Relaxed structures: amorphous SiO2/HfO2 with an oxide layer of 50% Nb and 50% Pm

Each slab has the added oxide between SiO2 below and HfO2 above. Learned potentials melted, quenched and relaxed it. DFT then relaxed only its middle, for up to 12 steps.

A slab (Hf24Nb4O112Pm4Si24), relaxed in r2SCAN:
168
Lattice="10.5 0 0 0 10.5 0 0 0 30" pbc="T T F"
O 2.996 5.014 5.281
O 5.246 6.572 5.622
O 5.366 3.873 5.682
Si 4.455 5.193 5.984
O 0.257 4.085 6.245
O 7.318 8.254 6.216
Si 1.819 4.564 6.348
O 7.016 1.911 6.421
O 10.146 8.079 6.57
Si 5.887 7.631 6.706
O 3.101 0.407 6.802
Si 5.922 2.995 6.942
O 2.465 3.141 6.87
O 1.563 6.036 7.012
O 4.772 8.794 6.959
Si 8.675 8.676 7.054
O 8.685 10.321 7.103
O 2.119 8.527 7.388
Si 8.118 1.306 7.455
Si 0.922 7.451 7.451
Si 3.418 9.474 7.535
Si 3.167 1.871 7.55
O 9.255 2.443 7.566
O 4.248 5.209 7.642
O 4.739 2.2 7.698
Si 10.026 3.853 7.699
O 6.521 4.073 8.033
O 9.201 5.213 8.099
O 6.17 6.789 8.08
O 8.483 7.932 8.48
Si 5.619 5.339 8.552
O 7.323 1.287 8.869
O 0.644 3.569 8.853
O 0.328 7.123 8.944
O 2.486 1.594 9.005
Si 9.276 6.598 8.998
O 3.622 9.763 9.138
O 4.946 5.092 10.004
Si 6.727 1.354 10.391
O 5.66 0.111 10.513
Si 2.162 1.352 10.541
Si 0.519 3.73 10.487
Si 4.532 9.422 10.499
O 8.897 6.488 10.56
O 5.385 7.954 10.646
O 1.156 0.09 10.668
O 6.27 2.943 10.728
O 9.603 3.042 10.882
O 0.897 5.21 10.899
Pm 2.649 6.523 10.892
O 1.605 2.735 11.136
Si 5.523 4.269 11.342
O 7.938 1.051 11.401
O 3.469 1.145 11.456
O 9.925 8.845 11.505
O 3.336 8.947 11.529
Si 9.054 7.509 11.846
Si 0.407 10.054 12.014
Si 9.085 2.029 12.059
O 6.085 5.651 12.062
Si 6.011 7.331 12.085
O 4.299 3.665 12.222
O 7.528 7.876 12.243
O 10.161 0.884 12.598
Si 3.968 2.031 12.746
O 3.008 6.288 12.882
O 9.786 6.835 13.127
O 5.359 1.415 13.154
O 8.515 2.876 13.246
O 1.398 9.583 13.213
O 5.127 7.985 13.278
Nb 3.331 8.734 13.628
O 2.813 2.334 13.82
Pm 3.41 4.554 14.448
Pm 7.012 1.897 14.54
O 3.657 10.248 14.623
O 7.612 5.692 14.673
O 5.707 3.887 14.895
Nb 9.122 6.727 14.94
O 2.559 7.842 15.003
Pm 1.366 0.604 15.268
O 9.124 1.094 15.489
O 8.414 8.314 15.519
Si 6.843 4.686 15.719
O 4.347 6.011 15.827
O 7.945 3.49 16.081
O 10.187 5.861 16.108
O 6.61 0.304 16.259
O 0.671 2.492 16.31
O 3.881 2.219 16.493
O 4.721 8.75 16.546
O 0.112 9.568 16.451
Hf 4.638 0.241 16.685
Nb 3.585 7.332 16.746
Hf 8.561 10.023 16.651
Nb 9.472 2.591 16.915
O 2.319 4.43 16.875
O 6.613 5.488 17.058
O 2.556 10.448 17.299
O 1.761 7.222 17.448
Si 3.256 3.27 17.549
O 8.902 1.238 18.053
Hf 0.788 5.462 18.102
Hf 0.547 8.815 18.278
O 9.804 3.929 18.357
O 8.983 9.203 18.448
O 4.385 4.031 18.476
O 4.267 6.938 18.541
O 4.753 0.332 18.667
O 2.517 2.473 18.828
O 10.194 7.01 18.83
Hf 5.909 5.546 18.891
O 0.642 0.221 19.184
Hf 2.599 0.41 19.224
O 6.976 7.022 19.523
O 2.28 8.813 19.567
O 6.968 4.169 19.706
O 1.937 5.101 19.685
Hf 9.065 0.319 20.083
O 7.425 1.666 20.198
Hf 8.697 7.507 20.233
Hf 8.723 3.707 20.305
Hf 3.406 3.828 20.322
Hf 3.578 7.551 20.329
O 7.382 9.572 20.345
Hf 5.944 0.405 20.355
O 4.506 5.548 20.73
O 4.442 2.04 20.79
O 9.9 2.102 20.801
O 9.426 5.556 20.787
O 4.674 9.075 20.801
O 9.935 9.052 20.825
O 3.293 0.343 22.431
O 8.544 0.343 22.42
O 3.295 3.821 22.429
O 8.545 3.82 22.422
O 3.307 7.331 22.426
O 8.558 7.331 22.416
O 0.575 0.333 22.627
O 5.822 0.333 22.626
O 0.575 3.826 22.627
O 5.823 3.826 22.626
O 0.585 7.33 22.617
O 5.833 7.33 22.614
Hf 4.706 2.08 22.917
Hf 9.958 2.079 22.91
Hf 4.718 5.579 22.908
Hf 9.971 5.578 22.904
Hf 4.718 9.081 22.91
Hf 9.971 9.08 22.902
Hf 2.048 0.331 24.018
Hf 7.301 0.332 24.009
Hf 2.05 3.826 24.017
Hf 7.301 3.826 24.01
Hf 2.056 7.328 24.011
Hf 7.308 7.329 24.002
O 0.9 2.079 24.44
O 3.344 2.082 24.398
O 6.153 2.081 24.439
O 8.595 2.081 24.389
O 0.911 5.582 24.434
O 3.352 5.579 24.381
O 6.163 5.584 24.43
O 8.603 5.578 24.372
O 0.91 9.076 24.433
O 3.352 9.082 24.382
O 6.164 9.077 24.432
O 8.603 9.083 24.371

A slab (Hf24Nb4O112Pm4Si24), relaxed in r2SCAN:
168
Lattice="10.5 0 0 0 10.5 0 0 0 30" pbc="T T F"
O 10.183 8.895 5.493
O 0.717 1.18 5.716
O 10.373 3.712 5.841
O 9.416 6.224 5.764
O 7.665 4.291 6.113
O 4.187 0.811 6.21
Si 0.645 10.102 6.188
O 5.076 3.48 6.256
Si 9.2 7.764 6.259
O 7.568 8.087 6.312
O 2.205 9.547 6.343
O 2.51 2.918 6.392
Si 9.216 4.729 6.417
Si 0.905 2.618 6.518
O 4.89 8.663 6.666
Si 3.995 2.358 6.785
O 5.842 6.102 6.823
Si 6.223 4.49 6.861
Si 3.746 9.859 6.884
Si 6.169 7.696 7.121
O 10.27 10.38 7.521
O 9.73 7.758 7.793
O 9.373 4.705 8.048
O 0.59 2.769 8.138
O 4.166 2.169 8.405
O 6.368 3.982 8.389
Si 9.988 9.17 8.535
O 3.679 10.112 8.504
O 6.127 0.39 8.686
O 6.428 7.874 8.745
Si 10.389 3.931 9.06
Si 4.596 0.791 9.167
O 0.977 9.071 9.155
O 8.571 9.499 9.212
Si 7.511 0.196 9.551
O 8.607 1.392 9.606
O 2.887 7.109 9.729
O 0.774 5.05 9.777
Si 6.109 4.511 9.877
O 4.561 5.001 10.008
O 7.085 5.768 10.156
Si 6.558 7.292 10.248
Si 1.837 8.221 10.197
O 9.935 3.172 10.541
O 4.262 1.177 10.699
Si 3.886 6.291 10.749
Si 9.624 1.615 10.863
O 6.854 0.158 11.027
O 5.128 7.317 11.022
O 2.562 9.423 11.02
O 0.459 0.649 11.055
O 6.471 3.43 11.053
O 2.154 2.987 11.229
O 0.747 7.545 11.228
O 7.557 8.11 11.183
Si 3.353 2.113 11.71
Si 1.657 10.435 11.897
Pm 0.996 4.757 11.99
O 3.17 5.9 12.129
O 8.847 1.24 12.255
Si 7.383 0.561 12.494
O 4.356 3.029 12.577
Si 5.955 3.197 12.57
O 2.671 0.921 12.684
Si 0.379 8.01 12.73
Si 7.79 8.248 12.777
O 9.383 8.551 12.915
O 1.207 9.413 13.134
O 6.473 1.738 13.152
O 7.165 9.686 13.332
O 7.333 6.877 13.464
O 9.223 4.579 13.567
O 0.712 6.75 13.641
O 6.238 4.252 13.764
O 2.352 4.055 14.31
Pm 4.043 5.753 14.388
Nb 8.156 5.514 14.618
O 2.625 7.466 15.106
Pm 2.696 10.028 15.174
O 3.909 1.612 15.286
O 9.351 6.662 15.398
O 1.27 1.302 15.465
O 8.311 1.71 15.451
O 5.599 7.039 15.46
Pm 6.21 2.549 15.624
Nb 2.577 2.891 15.725
Nb 0.8 7.254 15.657
O 7.584 4.45 16.177
O 0.749 9.057 16.219
O 4.185 4.194 16.254
Si 5.859 8.351 16.303
O 7.285 9.115 16.302
O 4.558 9.375 16.322
Hf 9.96 1.803 16.352
O 0.726 3.5 16.42
O 0.927 6.194 17.078
O 2.902 2.72 17.779
O 9.649 0.426 17.891
O 5.999 2.867 17.92
O 2.48 0.174 18.045
O 9.318 2.981 17.958
O 5.833 8.061 17.972
O 2.528 8.192 18.139
Hf 0.53 4.432 18.212
O 5.846 5.365 18.193
O 9.295 5.503 18.231
O 9.501 8.364 18.168
O 5.989 0.152 18.261
Hf 7.645 4.277 18.335
Hf 7.75 9.426 18.259
Nb 4.247 4.176 18.359
O 2.594 5.139 18.387
Hf 0.792 9.368 18.405
Hf 4.184 9.447 18.467
Hf 2.49 1.609 19.521
O 0.795 2.789 19.532
Hf 6.03 1.608 19.612
Hf 9.485 1.662 19.622
Hf 2.47 6.818 19.64
Hf 5.924 6.817 19.661
Hf 9.438 6.942 19.653
O 4.269 2.849 19.801
O 7.715 2.807 19.831
O 7.619 8.039 19.762
O 0.752 8.014 19.913
O 4.244 8.023 19.945
O 0.718 0.268 20.025
O 7.871 0.273 19.988
O 4.174 0.304 20.062
O 0.676 5.537 20.05
O 4.26 5.477 20.085
O 7.638 5.516 20.081
O 2.472 1.418 21.737
O 5.971 1.415 21.737
O 9.478 1.42 21.739
O 2.47 6.667 21.735
O 5.975 6.664 21.733
O 9.482 6.669 21.736
O 2.469 4.14 21.934
O 5.971 4.137 21.93
O 9.472 4.14 21.93
O 2.473 9.39 21.937
O 5.972 9.387 21.931
O 9.474 9.39 21.936
Hf 0.723 0.005 22.223
Hf 4.221 0.004 22.222
Hf 7.721 0.002 22.222
Hf 0.721 5.257 22.22
Hf 4.219 5.252 22.216
Hf 7.72 5.252 22.218
Hf 2.468 2.667 23.322
Hf 5.969 2.666 23.322
Hf 9.472 2.669 23.323
Hf 2.472 7.916 23.322
Hf 5.972 7.914 23.32
Hf 9.475 7.918 23.324
O 0.722 1.375 23.695
O 4.22 1.37 23.695
O 7.718 1.371 23.694
O 0.718 3.817 23.749
O 4.22 3.812 23.743
O 7.72 3.813 23.745
O 0.722 6.623 23.696
O 4.223 6.619 23.689
O 7.723 6.621 23.689
O 4.224 9.06 23.747
O 7.72 9.062 23.748
O 0.724 9.066 23.752

A slab (Hf24Nb4O112Pm4Si24), relaxed in r2SCAN:
168
Lattice="10.5 0 0 0 10.5 0 0 0 30" pbc="T T F"
O 1.71 0.561 5.409
O 2.025 3.406 5.537
O 8.828 3.955 5.848
O 2.77 6.049 5.799
O 9.518 6.581 5.789
O 4.935 7.755 5.912
O 2.35 8.626 5.917
O 10.242 9.147 5.883
Si 1.447 2 6.13
O 10.325 1.927 6.253
Si 1.227 9.735 6.252
O 7.623 1.511 6.358
Si 3.375 7.465 6.367
Si 2.111 4.739 6.513
O 7.717 8.217 6.463
Si 8.882 2.516 6.625
Si 9.522 5.212 6.631
Si 9.323 7.994 6.571
Si 6.15 8.318 6.883
O 0.576 4.932 7.011
O 5.924 9.937 6.976
Si 6.875 0.625 7.524
O 2.175 1.933 7.587
O 3.033 4.495 7.808
O 1.116 10.161 7.842
O 8.635 5.38 7.999
O 3.365 7.484 7.993
O 9.944 7.774 8.077
O 8.842 2.826 8.222
O 5.944 7.46 8.263
O 8.086 10.448 8.369
O 5.98 1.523 8.516
Si 1.67 0.915 8.74
Si 8.258 4.146 8.974
Si 4.543 7.228 9.082
O 6.67 3.954 9.197
Si 3.361 4.401 9.37
O 4.228 3.078 9.545
O 2.914 0.331 9.611
Si 5.761 2.685 9.599
O 4.249 5.727 9.691
Si 9.793 7.952 9.722
O 0.744 1.747 9.754
Si 8.304 10.358 9.948
O 9.676 9.523 10.105
O 2.09 4.009 10.346
O 6.801 9.752 10.318
O 9.026 4.309 10.402
O 0.696 7.446 10.384
O 4.433 8.213 10.365
O 8.46 7.377 10.569
Si 1.447 2.628 10.936
O 8.277 1.068 10.987
O 6.007 2.197 11.104
Si 3.031 0.163 11.218
Si 1.582 7.855 11.696
O 2.07 9.423 11.681
O 4.543 0.096 11.768
Nb 6.454 0.477 11.767
O 2.378 1.581 11.816
Si 9.549 4.009 11.894
O 2.91 6.923 11.862
O 6.017 6.973 11.875
Si 4.457 7.61 11.916
Si 7.509 7.656 11.918
O 0.28 2.955 11.98
O 10.245 5.3 12.57
O 7.392 9.149 12.579
O 8.391 3.457 12.862
O 0.555 7.717 12.991
O 8.371 6.926 13.154
O 4.358 8.433 13.287
O 7.112 1.136 13.466
Si 9.968 6.594 13.471
Si 8.273 2.221 13.937
O 9.591 1.357 14.217
O 5.376 4.711 14.187
Pm 1.447 1.657 14.418
O 2.73 3.553 14.499
O 2.987 6.4 14.789
Pm 8.142 9.658 14.751
Hf 3.173 8.418 14.95
O 2.085 10.053 14.951
O 9.932 6.39 15.078
O 7.733 3.033 15.232
Nb 3.835 4.819 15.221
Pm 7.212 5.42 15.189
O 7.433 7.772 15.905
O 9.966 9.214 15.946
O 7.242 0.537 16.169
O 4.516 8.927 16.194
O 4.945 2.294 16.364
O 5.488 5.982 16.459
O 1.706 1.83 16.584
O 1.593 7.813 16.622
Nb 10.313 7.561 16.731
Nb 6.671 2.198 16.767
O 3.577 4.494 17.163
Hf 5.871 7.889 17.173
O 7.136 4.201 17.37
Pm 1.414 10.2 17.463
Hf 3.053 2.641 17.887
O 9.834 6.287 18.195
O 3.336 0.682 18.392
O 4.202 6.928 18.381
O 10.065 8.736 18.43
O 7.149 1.501 18.524
Hf 5.267 5.099 18.506
O 10.157 0.838 18.589
O 6.749 9.165 18.575
O 6.826 6.595 18.666
O 4.812 3.132 19.024
Hf 8.349 4.994 18.966
Hf 8.459 10.301 19.069
O 1.675 3.027 19.208
O 2.26 8.917 19.46
O 9.385 3.535 19.569
O 6.746 4.295 19.942
Hf 0.155 2.125 20.053
Hf 3.3 7.322 20.115
Hf 10.153 7.465 20.117
Hf 6.468 2.349 20.223
Hf 3.395 10.457 20.2
Hf 6.568 7.873 20.272
O 4.748 8.825 20.435
O 8.489 8.801 20.451
O 8.389 1.062 20.648
O 5.054 6.215 20.642
O 8.649 6.225 20.622
O 1.431 6.515 20.574
O 1.587 0.748 20.739
O 5.082 0.993 20.725
O 3.277 2.242 22.326
O 6.777 2.249 22.331
O 10.271 2.246 22.32
O 3.285 7.49 22.321
O 6.792 7.497 22.325
O 10.276 7.492 22.316
O 3.282 4.963 22.522
O 6.781 4.969 22.528
O 10.28 4.963 22.518
O 3.284 10.215 22.513
O 6.782 10.219 22.52
O 10.278 10.218 22.51
Hf 1.53 0.83 22.799
Hf 5.032 0.833 22.812
Hf 8.53 0.837 22.805
Hf 1.531 6.076 22.803
Hf 5.032 6.081 22.81
Hf 8.534 6.085 22.807
Hf 3.277 3.492 23.913
Hf 6.779 3.499 23.918
Hf 10.277 3.493 23.91
Hf 3.283 8.744 23.904
Hf 6.787 8.747 23.91
Hf 10.282 8.745 23.9
O 1.522 2.196 24.274
O 5.025 2.199 24.287
O 8.53 2.204 24.283
O 1.529 4.64 24.337
O 5.026 4.642 24.342
O 8.531 4.647 24.338
O 1.531 7.449 24.269
O 5.037 7.449 24.28
O 8.541 7.453 24.282
O 1.533 9.89 24.324
O 5.032 9.89 24.334
O 8.535 9.897 24.332

A slab (Hf24Nb4O112Pm4Si24), relaxed in r2SCAN:
168
Lattice="10.5 0 0 0 10.5 0 0 0 30" pbc="T T F"
O 8.546 9.016 5.386
O 9.991 1.163 5.583
O 8.214 6.169 5.616
O 1.482 3.083 6.012
O 9.409 3.753 6.029
Si 7.879 7.685 6.15
Si 9.007 10.452 6.138
O 6.736 4.058 6.212
O 2.165 5.665 6.295
O 6.249 7.796 6.305
O 7.59 0.715 6.355
Si 10.462 2.546 6.372
Si 8.198 4.75 6.459
O 4.088 3.887 6.632
O 3.49 7.952 6.599
Si 2.477 4.132 6.78
O 5.176 10.099 6.821
Si 4.969 8.501 7.043
Si 2.273 7.023 7.193
O 0.841 7.789 7.242
Si 5.566 3.624 7.26
Si 6.334 0.602 7.373
O 9.816 9.944 7.463
O 5.664 2.043 7.573
O 8.616 7.689 7.587
O 10.492 2.224 7.955
Si 10.016 8.405 7.964
O 8.33 4.993 8.076
O 2.137 4.033 8.364
O 4.992 8.235 8.632
O 6.987 0.029 8.738
O 5.89 4.426 8.659
O 2.608 6.528 8.718
Si 7.31 4.896 9.34
Si 10.007 1.9 9.492
O 8.385 1.996 9.508
Si 2.551 5.081 9.52
O 10.488 8.523 9.497
O 6.698 6.392 9.704
O 2.258 0.089 9.878
Si 7.112 1.133 9.999
Si 5.761 7.666 9.97
O 5.85 2.157 10.141
O 3.877 4.367 10.143
O 10.355 0.434 10.159
Si 0.912 9.66 10.21
O 0.039 3.074 10.457
O 7.901 4.358 10.699
O 1.46 5.23 10.698
O 6.83 8.628 10.717
Si 4.684 3.108 10.791
O 4.455 7.512 10.987
O 3.583 2.007 11.201
O 1.743 8.591 11.21
Si 2.825 0.622 11.323
O 7.316 0.467 11.472
Si 0.54 4.177 11.537
Si 3.276 8.37 11.751
O 3.86 9.94 11.877
Si 7.32 9.41 12.041
O 5.354 3.788 12.073
Si 8.195 4.957 12.2
O 9.82 5.027 12.257
O 1.705 0.722 12.466
O 8.819 9.109 12.638
O 1.342 3.425 12.688
O 7.329 6.196 12.681
O 7.735 3.708 13.202
O 3.255 7.6 13.171
O 6.233 9.182 13.218
Si 6.1 3.681 13.487
O 9.94 0.75 13.675
Si 9.792 9.621 13.876
Nb 1.233 1.935 13.981
Pm 5.565 6.995 13.951
O 0.658 8.759 14.017
Pm 4.834 0.308 14.214
O 6.004 2.266 14.245
O 3.071 2.206 14.348
O 5.413 4.746 14.461
O 1.169 6.077 14.688
O 10.339 3.112 14.763
Nb 2.083 7.671 14.883
Pm 8.277 1.786 14.978
O 3.22 9.445 15.024
O 9.012 9.596 15.315
Hf 10.118 5.037 15.477
O 6.603 0.233 15.699
O 9.077 6.702 15.717
O 3.721 6.866 15.655
O 1.165 0.971 15.763
O 8.162 4.03 15.943
Pm 4.181 3.338 16.103
O 6.387 7.712 16.135
O 4.108 1.003 16.521
Hf 8.299 8.253 16.606
Hf 2.469 10.334 16.628
O 1.577 8.277 16.745
O 0.643 4.719 17.066
O 5.485 5.175 17.138
O 6.081 2.548 17.224
Hf 4.856 7.229 17.345
Hf 5.934 0.422 17.521
Nb 7.11 4.229 17.452
O 4.639 9.273 17.93
O 7.656 9.894 18.124
O 3.126 3.258 18.235
O 7.978 5.647 18.311
O 9.39 7.929 18.309
O 8.271 2.904 18.461
O 3.012 6.277 18.462
O 2.243 9.937 18.623
Hf 1.613 4.554 18.756
Hf 1.398 7.984 18.863
O 5.543 7.106 19.221
O 5.131 0.999 19.449
O 0.497 6.178 19.533
O 0.365 3.12 19.562
Hf 9.013 6.394 19.833
Hf 8.882 9.574 19.814
Hf 3.761 9.959 19.91
Hf 4.09 2.732 19.975
O 5.326 4.289 19.967
O 0.242 9.091 20.012
Nb 9.138 2.817 20.065
Hf 4.278 5.988 20.125
O 2.894 8.053 20.405
O 8.456 1.035 20.464
O 2.756 4.458 20.542
O 2.849 1.104 20.576
O 8.387 4.513 20.575
O 7.986 7.981 20.562
O 4.019 2.773 22.169
O 9.269 2.774 22.176
O 4.021 6.272 22.168
O 9.271 6.27 22.175
O 4.02 9.769 22.168
O 9.272 9.771 22.176
O 1.491 2.776 22.365
O 6.743 2.777 22.368
O 1.493 6.275 22.366
O 6.745 6.277 22.369
O 1.492 9.776 22.367
O 6.744 9.778 22.367
Hf 2.606 1.027 22.652
Hf 7.858 1.027 22.659
Hf 2.607 4.526 22.653
Hf 7.859 4.527 22.661
Hf 2.608 8.026 22.653
Hf 7.86 8.027 22.66
Hf 0.024 2.775 23.759
Hf 5.271 2.776 23.754
Hf 0.024 6.275 23.759
Hf 5.271 6.276 23.754
Hf 0.024 9.776 23.76
Hf 5.271 9.775 23.753
O 3.977 1.024 24.123
O 9.228 1.027 24.132
O 3.978 4.527 24.124
O 9.229 4.527 24.135
O 3.978 8.024 24.126
O 9.23 8.023 24.134
O 1.17 1.027 24.18
O 6.418 1.026 24.181
O 1.171 4.525 24.179
O 6.418 4.526 24.182
O 1.17 8.027 24.179
O 6.418 8.028 24.181

A slab (Hf24Nb4O112Pm4Si24), relaxed in r2SCAN:
168
Lattice="10.5 0 0 0 10.5 0 0 0 30" pbc="T T F"
O 1.194 2.421 5.333
O 9.444 0.815 5.692
O 1.853 4.984 5.715
O 3.773 2.955 5.758
O 1.628 7.661 5.81
O 3.962 6.274 6.037
O 5.391 8.342 5.966
O 7.312 9.922 5.991
O 5.031 0.62 6.106
Si 2.246 3.444 6.05
O 1.341 10.381 6.111
Si 0.433 1.247 6.154
O 9.752 8.802 6.281
Si 2.404 6.354 6.405
O 6.418 5.698 6.537
Si 0.856 8.887 6.549
Si 8.786 10.09 6.544
Si 5.823 9.786 6.58
Si 4.861 2.137 6.665
O 6.269 3.005 6.677
Si 5.295 6.881 6.68
Si 6.443 4.4 7.53
O 2.088 3.343 7.649
O 0.125 1.775 7.658
O 2.34 6.485 8.034
O 1.108 8.76 8.146
O 4.353 1.982 8.216
O 5.719 9.681 8.209
O 8.699 10.322 8.159
O 5.27 7.155 8.282
O 5.158 4.375 8.525
Si 0.986 2.712 8.638
O 7.704 4.504 8.56
Si 1.553 7.498 9.048
Si 5.941 8.342 9.138
Si 4.626 3.116 9.341
O 0.121 3.906 9.285
O 7.524 8.429 9.527
Si 8.93 4.051 9.595
Si 8.251 9.9 9.651
O 1.653 1.835 9.818
O 0.341 6.804 9.85
O 3.287 3.784 9.924
O 7.115 0.409 10.217
O 8.385 2.657 10.197
O 2.41 8.272 10.21
O 5.677 2.609 10.464
O 5.123 8.072 10.527
O 9.048 5.184 10.732
O 9.499 9.959 10.68
Si 7.096 1.893 10.85
Si 10.436 5.915 11.151
Si 2.705 4.425 11.256
Si 1.967 1.591 11.39
O 1.179 4.886 11.429
O 2.865 0.221 11.467
O 3.571 5.763 11.54
Si 2.406 9.137 11.609
Si 4.464 7.173 11.724
O 0.532 1.287 12.06
O 2.63 2.961 12.136
Si 10.23 10.36 12.088
O 0.904 9.222 12.253
O 7.288 1.826 12.434
O 5.713 6.576 12.528
O 3.469 8.253 12.488
O 10.156 6.616 12.566
O 9.163 0.076 13.272
O 7.705 5.286 13.625
Si 7.844 1.002 13.739
Si 6.093 5.549 13.739
O 5.193 4.234 13.909
Nb 9.259 6.17 14.239
O 6.81 10.475 14.364
Pm 2.797 4.174 14.622
O 2 6.487 14.581
O 8.208 2.096 14.895
O 2.176 9.815 14.928
O 5.975 6.525 15.026
O 8.933 7.699 15.089
O 1.235 2.643 15.26
O 3.71 2.022 15.372
O 10 4.958 15.373
Nb 2.351 7.966 15.592
Nb 2.184 0.981 15.891
Pm 5.772 2.675 16.066
Pm 7.609 9.402 16.179
Pm 9.727 2.858 16.428
O 3.999 4.848 16.369
O 3.927 7.602 16.429
Nb 5.305 6.173 16.763
O 6.731 0.856 17.045
O 0.458 1.006 16.966
O 1.189 7.946 16.989
O 6.523 4.655 17.083
O 6.5 7.801 17.206
O 2.832 0.457 17.531
O 7.974 2.775 18.684
O 8.087 9.603 18.677
O 5.402 2.658 18.806
O 0.095 2.902 18.775
O 5.263 6.212 18.824
Hf 1.344 1.11 18.902
O 2.596 2.858 18.857
O 0.062 6.072 18.916
O 2.579 6.082 18.905
Hf 6.72 0.952 19.032
O 7.787 6.199 19.028
Hf 1.286 7.739 19.028
O 0.503 9.677 19.045
O 5.498 9.725 19.014
Hf 6.748 4.413 19.163
Hf 6.756 7.999 19.23
Hf 1.469 4.468 19.387
O 2.95 8.175 20.154
O 2.927 0.815 20.274
Hf 4.042 2.67 20.335
Hf 9.406 9.715 20.344
Hf 9.273 2.694 20.376
Hf 4.003 6.215 20.398
Hf 9.229 6.193 20.448
O 8.197 0.924 20.486
Hf 4.163 9.76 20.466
O 8.155 4.383 20.689
O 8.219 8.04 20.68
O 0.209 1.075 20.763
O 2.918 4.448 20.799
O 5.413 4.48 20.77
O 0.211 7.855 20.828
O 5.431 1.031 20.863
O 0.17 4.426 20.918
O 5.417 7.875 20.872
O 4.285 2.71 22.521
O 9.535 2.711 22.519
O 4.284 6.213 22.52
O 9.534 6.213 22.518
O 4.284 9.711 22.518
O 9.534 9.714 22.518
O 1.563 2.704 22.716
O 6.812 2.706 22.716
O 1.562 6.203 22.715
O 6.813 6.204 22.717
O 1.562 9.704 22.715
O 6.812 9.704 22.715
Hf 0.449 0.955 23.004
Hf 5.699 0.954 23.003
Hf 0.45 4.454 23.003
Hf 5.7 4.456 23.005
Hf 0.45 7.955 23.002
Hf 5.7 7.954 23.004
Hf 3.035 2.704 24.105
Hf 8.286 2.705 24.105
Hf 3.035 6.204 24.105
Hf 8.286 6.205 24.103
Hf 3.035 9.703 24.103
Hf 8.285 9.704 24.104
O 1.89 0.953 24.529
O 4.331 0.956 24.476
O 7.14 0.954 24.528
O 9.581 0.959 24.477
O 1.889 4.453 24.53
O 4.33 4.458 24.476
O 7.14 4.454 24.532
O 9.581 4.46 24.474
O 1.89 7.953 24.528
O 4.33 7.959 24.477
O 7.141 7.954 24.529
O 9.581 7.96 24.474
